Relaxed point defects in Ti3GeO8 (C222)

Each is one defect in a periodic cell, named by the atoms that it adds and removes. Nearby atoms may have rearranged, and its site needn't be the most stable one. Unless it was free, the lattice is the bulk crystal's, which may come from another functional.

Cd in place of one Ge atom (CdGe5O48Ti18, charge -2), loosely relaxed in r2SCAN:
72
Lattice="0 -9.5649 0 0 0 -10.5933 7.9446 -4.7824 -5.2967" pbc="T T T"
Ti 6.66 -11.998 -14.551
O 6.651 -9.984 -14.52
O 6.606 -4.424 -14.545
O 7.92 -7.675 -13.302
O 5.329 -6.686 -13.283
O 5.323 -12.445 -13.203
O 7.916 -11.457 -13.174
Ge 5.294 -4.783 -13.241
O 6.655 -9.146 -11.955
O 3.98 -4.392 -11.962
Ti 3.978 -11.953 -11.918
O 3.96 -9.944 -11.945
Ti 6.657 -7.133 -11.933
O 6.598 -5.145 -11.931
O 5.359 -7.501 -10.676
O 2.684 -6.73 -10.66
O 2.612 -2.843 -10.661
Ti 7.915 -14.274 -10.555
O 5.235 -11.487 -10.552
Ti 5.327 -9.494 -10.632
Ti 2.648 -4.785 -10.601
O 7.881 -12.284 -10.507
O 0.069 -7.65 -10.543
O 1.223 -10.152 -9.392
O 4.104 -8.983 -9.358
Ti 6.581 -11.919 -9.254
O 6.64 -9.931 -9.252
Ti 3.958 -7.113 -9.274
O 4.009 -5.079 -9.29
O 1.285 -4.492 -9.289
Ti 1.333 -2.459 -9.278
O 6.587 -4.366 -9.226
O 7.913 -7.665 -7.983
O 5.319 -6.674 -8.005
O 5.319 -12.455 -7.879
O 7.912 -11.47 -7.9
Cd 2.648 -9.567 -7.947
O 2.646 -7.232 -7.946
Ge 0.009 -4.785 -7.943
Ge 5.286 -4.783 -7.944
O 2.647 -2.336 -7.946
O 6.585 -5.204 -6.662
O 6.63 -9.209 -6.641
Ti 6.578 -7.218 -6.638
Ti 1.339 -7.113 -6.619
O 1.287 -5.079 -6.598
O 4.008 -4.489 -6.599
Ti 3.951 -2.457 -6.619
O 4.055 -10.15 -6.483
O 1.194 -8.983 -6.53
O 7.868 -6.853 -5.369
Ti 5.324 -9.643 -5.257
O 5.227 -7.651 -5.344
Ti 7.912 -4.857 -5.336
Ti 2.647 -4.785 -5.287
O 0.06 -1.92 -5.337
O 5.376 -11.634 -5.226
O 2.613 -6.731 -5.229
O 2.683 -2.842 -5.226
Ti 3.981 -7.181 -3.974
Ti 1.315 -2.387 -3.975
O 1.334 -9.942 -3.941
O 3.978 -9.186 -3.919
O 3.983 -5.177 -3.93
O 1.314 -4.391 -3.926
Ge 2.648 -9.564 -2.646
O 2.647 -7.661 -2.646
Ge -0.001 -4.786 -2.647
O 2.646 -1.902 -2.646
O 1.321 -9.187 -1.369
O 1.309 -5.176 -1.363
Ti 1.315 -7.18 -1.324

Cd in place of one Ge atom (CdGe5O48Ti18), loosely relaxed in r2SCAN:
72
Lattice="0 -9.5649 0 0 0 -10.5933 7.9446 -4.7824 -5.2967" pbc="T T T"
Ti 6.635 -11.997 -14.562
O 6.671 -9.987 -14.549
O 6.674 -4.441 -14.475
O 5.251 -12.474 -13.299
Ge 5.281 -4.803 -13.258
O 7.927 -11.466 -13.204
O 7.912 -7.648 -13.186
O 5.265 -6.709 -13.211
O 6.564 -9.195 -12.047
O 3.932 -4.396 -11.982
Ti 3.92 -2.444 -11.984
Ti 6.584 -7.155 -11.885
O 6.508 -5.184 -11.869
O 3.772 -9.912 -11.837
Ti 5.277 -9.618 -10.858
O 5.349 -11.569 -10.79
O 2.65 -6.702 -10.673
O 2.596 -2.817 -10.657
Ti 7.906 -14.241 -10.595
Ti 2.579 -4.726 -10.638
Ti 0.003 -0.046 -10.594
O 7.915 -12.28 -10.501
O 5.147 -7.754 -10.534
O 0.054 -7.635 -10.546
O 7.837 -6.727 -10.532
O 1.452 -10.09 -9.543
O 6.726 -9.723 -9.386
Ti 3.944 -6.853 -9.284
O 3.995 -5.01 -9.283
O 1.287 -4.42 -9.27
Ti 6.479 -11.897 -9.219
O 6.584 -4.28 -9.203
Ti 1.328 -2.401 -9.223
O 5.381 -10.056 -8.843
Cd 2.856 -9.476 -8.093
O 2.744 -7.323 -8.02
O 5.373 -6.624 -8.02
Ge 0.022 -4.788 -7.97
O 5.26 -12.462 -7.87
O 7.809 -11.371 -7.902
Ge 5.319 -4.749 -7.878
O 2.647 -2.233 -7.939
O 6.598 -9.156 -6.655
O 1.142 -9.031 -6.673
Ti 1.266 -7.176 -6.594
Ti 6.58 -7.162 -6.583
O 6.578 -5.169 -6.593
O 1.253 -5.112 -6.607
O 3.972 -4.475 -6.594
Ti 3.908 -2.422 -6.565
O 3.95 -10.1 -6.404
O 5.367 -11.609 -5.267
Ti 5.31 -9.613 -5.25
O 5.214 -7.634 -5.328
O 2.619 -6.756 -5.288
Ti 2.618 -4.811 -5.31
O 7.815 -6.804 -5.23
O 2.612 -2.853 -5.248
O 1.334 -9.934 -4.035
Ti 3.95 -7.179 -3.977
Ti 1.271 -2.373 -3.988
O 3.977 -5.196 -3.948
O 1.26 -4.382 -3.929
O 4.007 -9.174 -3.842
Ge 2.576 -9.534 -2.69
O 2.568 -7.629 -2.692
O 2.642 -1.865 -2.694
Ge 0.032 -4.706 -2.569
O 0.041 -2.824 -2.571
O 1.217 -9.148 -1.465
Ti 1.26 -7.173 -1.35
O 1.288 -5.156 -1.337

Cd in place of one Ge atom (CdGe5O48Ti18, charge +2), loosely relaxed in r2SCAN:
72
Lattice="0 -9.5649 0 0 0 -10.5933 7.9446 -4.7824 -5.2967" pbc="T T T"
Ti 6.588 -11.994 -14.581
O 6.614 -4.393 -14.531
O 6.565 -9.943 -14.42
O 5.271 -6.72 -13.255
Ge 5.276 -4.793 -13.26
O 5.301 -12.444 -13.214
O 7.899 -7.689 -13.211
O 3.914 -9.908 -11.99
O 6.571 -5.205 -11.95
O 6.711 -9.263 -11.886
Ti 6.598 -7.156 -11.929
O 4.009 -4.383 -11.923
Ti 3.925 -2.425 -11.95
Ti 5.311 -9.588 -10.87
O 2.569 -2.837 -10.674
O 7.805 -12.255 -10.616
O 2.625 -6.741 -10.621
O 7.844 -6.729 -10.566
Ti 2.609 -4.761 -10.643
Ti 7.888 -4.749 -10.598
O 5.186 -11.463 -10.504
O 5.155 -7.752 -10.546
O 1.428 -10.11 -9.587
O 1.224 -4.435 -9.358
Ti 6.578 -12.015 -9.253
O 6.572 -4.353 -9.255
Ti 1.28 -2.422 -9.304
Ti 3.931 -6.91 -9.245
O 3.964 -5.055 -9.243
O 6.303 -9.799 -8.944
O 5.046 -9.321 -8.315
O 7.888 -11.376 -7.996
Cd 2.627 -9.588 -7.96
O 2.753 -7.415 -7.967
O 0.023 -6.704 -8.004
O 5.377 -6.629 -8.017
Ge 0.064 -4.806 -7.976
O 5.339 -12.498 -7.864
Ge 5.329 -4.782 -7.899
O 2.627 -2.255 -7.91
O 4.654 -10.056 -7.129
O 1.337 -5.138 -6.69
Ti 3.917 -2.582 -6.651
Ti 6.601 -7.161 -6.594
Ti 1.294 -7.149 -6.625
O 6.617 -5.178 -6.64
O 3.992 -4.465 -6.586
O 1.244 -9.026 -6.481
O 6.857 -9.143 -6.416
O 5.171 -7.632 -5.408
O 7.895 -12.373 -5.349
O 2.561 -6.726 -5.253
Ti 7.936 -4.793 -5.335
O 2.611 -2.841 -5.254
O 5.19 -11.471 -5.243
Ti 5.422 -9.568 -5.196
O 7.767 -6.778 -5.197
Ti 2.558 -4.796 -5.242
O 3.871 -9.201 -4.076
O 1.259 -9.969 -3.961
Ti 3.937 -7.175 -4.01
O 1.11 -4.403 -4.037
Ti 1.264 -2.37 -3.989
O 3.931 -5.166 -3.922
Ge 2.596 -9.561 -2.729
O 2.638 -7.67 -2.686
O 2.642 -1.898 -2.675
O 0.025 -2.846 -2.597
Ge 0.06 -4.72 -2.53
O 1.443 -5.195 -1.461
O 1.279 -9.148 -1.439
Ti 1.31 -7.189 -1.361

Cd in place of one Ge atom (CdGe5O48Ti18, charge +4), loosely relaxed in r2SCAN:
72
Lattice="0 -9.5649 0 0 0 -10.5933 7.9446 -4.7824 -5.2967" pbc="T T T"
O 6.497 -4.346 -14.656
Ti 6.608 -11.971 -14.618
O 6.628 -9.87 -14.521
O 5.314 -12.414 -13.257
O 7.907 -11.449 -13.271
O 5.353 -6.651 -13.272
Ge 5.355 -4.752 -13.221
O 4.031 -9.94 -12.067
O 6.798 -5.124 -12.06
O 6.715 -9.142 -11.966
Ti 6.714 -7.126 -11.981
O 4.052 -4.401 -11.923
Ti 3.99 -2.401 -11.935
Ti 5.383 -9.56 -10.722
O 5.327 -7.499 -10.726
O 2.672 -6.725 -10.676
O 5.291 -11.495 -10.617
Ti 2.623 -4.754 -10.64
O 2.658 -2.809 -10.617
Ti 7.874 -4.815 -10.472
Ti 4.025 -7.098 -9.4
Ti 6.629 -11.944 -9.323
O 6.713 -10.008 -9.349
O 4.293 -8.994 -9.26
O 3.958 -5.113 -9.263
O 1.31 -4.448 -9.29
O 6.522 -4.44 -9.343
Ti 1.297 -2.38 -9.341
O 1.046 -10.102 -9.191
O 2.518 -7.416 -8.062
Ge 7.932 -9.621 -7.988
Cd 2.753 -9.528 -8.021
O 7.878 -7.728 -7.994
O 5.261 -6.683 -7.993
Ge 0.056 -4.766 -7.959
Ge 5.294 -4.805 -7.975
O 0.05 -2.892 -7.993
O 5.389 -12.476 -7.938
O 2.77 -2.079 -7.891
O 6.513 -9.255 -6.766
Ti 6.593 -7.169 -6.702
O 6.622 -5.212 -6.726
Ti 1.368 -7.019 -6.626
O 1.339 -5.136 -6.645
O 4.003 -4.49 -6.632
Ti 3.981 -2.637 -6.637
O 1.914 -9.169 -6.01
O 3.106 -9.833 -5.522
O 5.228 -11.392 -5.389
O 0.009 -7.687 -5.416
O 7.925 -6.838 -5.404
O 7.909 -12.367 -5.332
Ti 5.531 -9.527 -5.263
O 5.257 -7.636 -5.288
O 2.651 -6.71 -5.266
Ti 7.876 -4.837 -5.309
O 0.079 -1.963 -5.344
Ti 2.634 -4.77 -5.195
O 2.681 -2.872 -5.238
O 3.648 -9.313 -4.267
Ti 3.974 -7.068 -3.95
O 3.976 -5.151 -3.895
O 1.32 -4.428 -3.927
Ti 1.302 -2.426 -3.946
O 1.157 -10.003 -3.74
O 2.739 -7.759 -2.662
O 0.062 -6.745 -2.722
O 2.62 -1.94 -2.622
Ge 2.53 -9.629 -2.536
O 1.254 -5.168 -1.351
Ti 1.316 -7.19 -1.331
O 1.38 -9.168 -1.201

Cd in place of one Ge atom (CdGe5O48Ti18, charge -1, atomic moments summing to 0.9 μB), loosely relaxed in r2SCAN:
72
Lattice="0 -9.5649 0 0 0 -10.5933 7.9446 -4.7824 -5.2967" pbc="T T T"
Ti 6.639 -11.987 -14.552
O 6.644 -9.965 -14.525
O 6.603 -4.411 -14.544
O 7.914 -7.681 -13.286
O 5.319 -6.69 -13.273
O 5.313 -12.443 -13.212
O 7.911 -11.454 -13.192
Ge 5.295 -4.786 -13.24
O 6.643 -9.167 -11.953
O 3.98 -4.392 -11.961
O 3.957 -9.948 -11.94
Ti 6.639 -7.148 -11.928
O 6.595 -5.159 -11.929
Ti 3.971 -2.392 -11.92
O 2.682 -6.732 -10.651
O 2.612 -2.84 -10.653
O 5.244 -11.499 -10.555
Ti 5.336 -9.531 -10.643
O 5.342 -7.537 -10.65
Ti 2.648 -4.786 -10.611
Ti 7.904 -14.309 -10.543
O 7.895 -12.32 -10.535
O 0.054 -7.64 -10.55
O 1.236 -10.13 -9.355
Ti 6.599 -11.93 -9.258
O 6.641 -9.943 -9.253
O 4.081 -9.005 -9.329
Ti 3.96 -7.098 -9.269
O 4.013 -5.089 -9.29
O 1.286 -4.482 -9.286
Ti 1.334 -2.473 -9.27
O 6.598 -4.385 -9.227
O 7.923 -7.661 -7.974
O 5.325 -6.669 -7.989
O 5.324 -12.459 -7.896
O 7.921 -11.471 -7.91
Cd 2.646 -9.565 -7.947
O 2.649 -7.241 -7.943
Ge 0.011 -4.785 -7.943
Ge 5.283 -4.783 -7.943
O 2.646 -2.324 -7.945
O 6.594 -5.184 -6.656
O 6.631 -9.194 -6.644
O 1.212 -9.006 -6.562
Ti 6.6 -7.203 -6.635
Ti 1.339 -7.099 -6.626
O 1.283 -5.09 -6.598
O 4.009 -4.479 -6.601
Ti 3.952 -2.469 -6.627
O 4.032 -10.125 -6.512
O 5.364 -11.594 -5.258
O 5.241 -7.638 -5.338
O 7.887 -6.816 -5.345
Ti 2.648 -4.786 -5.278
Ti 7.902 -4.821 -5.345
O 0.053 -1.933 -5.336
Ti 5.338 -9.608 -5.248
O 2.612 -6.734 -5.235
O 2.686 -2.841 -5.232
Ti 3.976 -7.179 -3.973
Ti 1.322 -2.391 -3.973
O 1.338 -9.945 -3.947
O 3.975 -9.184 -3.927
O 3.985 -5.178 -3.931
O 1.313 -4.391 -3.928
Ge 2.648 -9.564 -2.647
O 2.648 -7.663 -2.646
Ge -0.001 -4.784 -2.648
O 2.645 -1.901 -2.646
O 1.327 -9.185 -1.36
O 1.308 -5.176 -1.362
Ti 1.321 -7.177 -1.327

Cd in place of one Ge atom (CdGe5O48Ti18, charge +1, atomic moments summing to 0.9 μB), loosely relaxed in r2SCAN:
72
Lattice="0 -9.5649 0 0 0 -10.5933 7.9446 -4.7824 -5.2967" pbc="T T T"
O 6.69 -9.97 -14.56
Ti 6.648 -11.998 -14.538
O 6.695 -4.438 -14.464
O 5.258 -12.475 -13.3
Ge 5.284 -4.804 -13.257
O 7.943 -11.458 -13.214
O 7.922 -7.636 -13.197
O 5.265 -6.708 -13.213
O 6.573 -9.191 -12.053
O 3.93 -4.399 -11.989
Ti 3.919 -2.438 -11.989
Ti 6.584 -7.154 -11.886
O 6.495 -5.189 -11.86
O 3.774 -9.912 -11.842
Ti 5.282 -9.626 -10.864
O 5.348 -11.569 -10.792
O 2.644 -6.711 -10.667
O 2.597 -2.822 -10.664
Ti 7.88 -14.254 -10.575
O 0.041 -7.631 -10.554
Ti 2.602 -4.74 -10.647
O 7.915 -12.274 -10.492
O 5.15 -7.756 -10.535
O 7.836 -6.73 -10.53
O 1.5 -10.082 -9.578
O 6.731 -9.722 -9.386
Ti 3.944 -6.897 -9.293
O 3.983 -5.043 -9.274
O 1.309 -4.399 -9.251
Ti 1.284 -2.414 -9.289
Ti 6.472 -11.882 -9.21
O 6.569 -4.272 -9.198
O 5.383 -10.045 -8.849
Cd 2.78 -9.582 -8.032
O 2.766 -7.467 -8.031
O 5.364 -6.618 -8.01
Ge 0.035 -4.779 -7.96
O 5.247 -12.45 -7.869
O 7.808 -11.366 -7.898
Ge 5.298 -4.741 -7.891
O 2.646 -2.178 -7.945
O 6.591 -9.147 -6.664
O 1.099 -9.039 -6.666
Ti 1.251 -7.188 -6.565
Ti 6.572 -7.159 -6.613
O 6.56 -5.15 -6.588
O 1.262 -5.127 -6.606
O 3.956 -4.445 -6.61
Ti 3.96 -2.424 -6.509
O 3.937 -10.084 -6.397
O 5.367 -11.591 -5.259
O 5.237 -7.628 -5.319
O 2.631 -6.763 -5.301
Ti 2.609 -4.814 -5.296
Ti 7.924 -4.798 -5.323
O 2.609 -2.851 -5.257
Ti 5.34 -9.578 -5.228
O 7.825 -6.782 -5.244
O 1.332 -9.933 -4.033
Ti 3.952 -7.175 -3.974
O 3.993 -5.191 -3.963
Ti 1.275 -2.367 -3.991
O 1.271 -4.385 -3.923
O 4.014 -9.17 -3.845
Ge 2.579 -9.534 -2.693
O 2.568 -7.627 -2.695
O 2.646 -1.863 -2.701
Ge 0.036 -4.703 -2.567
O 0.043 -2.819 -2.571
O 1.213 -9.147 -1.469
Ti 1.264 -7.166 -1.356
O 1.275 -5.154 -1.317

Cd in place of one Ge atom (CdGe5O48Ti18, charge +3, atomic moments summing to 0.9 μB), loosely relaxed in r2SCAN:
72
Lattice="0 -9.5649 0 0 0 -10.5933 7.9446 -4.7824 -5.2967" pbc="T T T"
Ti 6.591 -11.991 -14.552
O 6.625 -4.395 -14.512
O 6.568 -9.939 -14.408
Ge 5.268 -4.795 -13.253
O 5.292 -12.445 -13.218
O 7.896 -7.688 -13.215
O 5.262 -6.718 -13.244
O 3.912 -9.907 -11.988
O 6.723 -9.263 -11.876
Ti 6.591 -7.154 -11.923
O 6.558 -5.205 -11.94
O 3.998 -4.383 -11.921
Ti 3.917 -2.422 -11.946
Ti 5.315 -9.597 -10.875
O 2.576 -2.836 -10.652
O 7.821 -12.263 -10.607
O 2.618 -6.744 -10.616
O 7.847 -6.734 -10.566
Ti 2.612 -4.764 -10.645
Ti 7.886 -4.756 -10.595
O 5.193 -11.467 -10.509
O 5.158 -7.754 -10.543
O 1.469 -10.108 -9.606
Ti 3.938 -6.933 -9.266
O 1.232 -4.43 -9.339
Ti 1.244 -2.448 -9.322
Ti 6.573 -12.023 -9.25
O 3.951 -5.074 -9.237
O 6.562 -4.353 -9.248
O 6.281 -9.8 -8.931
O 5.056 -9.277 -8.317
O 7.876 -11.376 -7.991
Cd 2.631 -9.632 -7.986
O 2.759 -7.502 -7.984
O 0.026 -6.71 -8
O 5.356 -6.62 -7.996
Ge 0.066 -4.811 -7.96
O 5.31 -12.484 -7.867
Ge 5.308 -4.773 -7.908
O 2.594 -2.198 -7.874
O 4.616 -10.003 -7.136
O 1.349 -5.155 -6.693
Ti 1.288 -7.167 -6.609
Ti 6.586 -7.159 -6.603
O 6.594 -5.158 -6.629
O 3.977 -4.447 -6.586
Ti 3.945 -2.576 -6.592
O 1.231 -9.047 -6.505
O 6.834 -9.144 -6.419
O 5.195 -7.62 -5.374
Ti 7.897 -4.761 -5.35
O 7.886 -12.374 -5.347
O 2.573 -6.738 -5.262
O 5.194 -11.461 -5.248
Ti 5.422 -9.551 -5.166
O 7.793 -6.757 -5.213
Ti 2.543 -4.804 -5.225
O 2.608 -2.845 -5.241
O 3.866 -9.199 -4.069
O 1.255 -9.966 -3.955
Ti 3.931 -7.173 -3.997
O 1.099 -4.407 -4.032
Ti 1.255 -2.369 -3.981
O 3.929 -5.165 -3.924
Ge 2.591 -9.563 -2.721
O 2.624 -7.672 -2.678
O 2.629 -1.898 -2.664
O 0.006 -2.848 -2.593
Ge 0.048 -4.722 -2.525
O 1.273 -9.159 -1.422
Ti 1.306 -7.181 -1.364
O 1.424 -5.192 -1.444
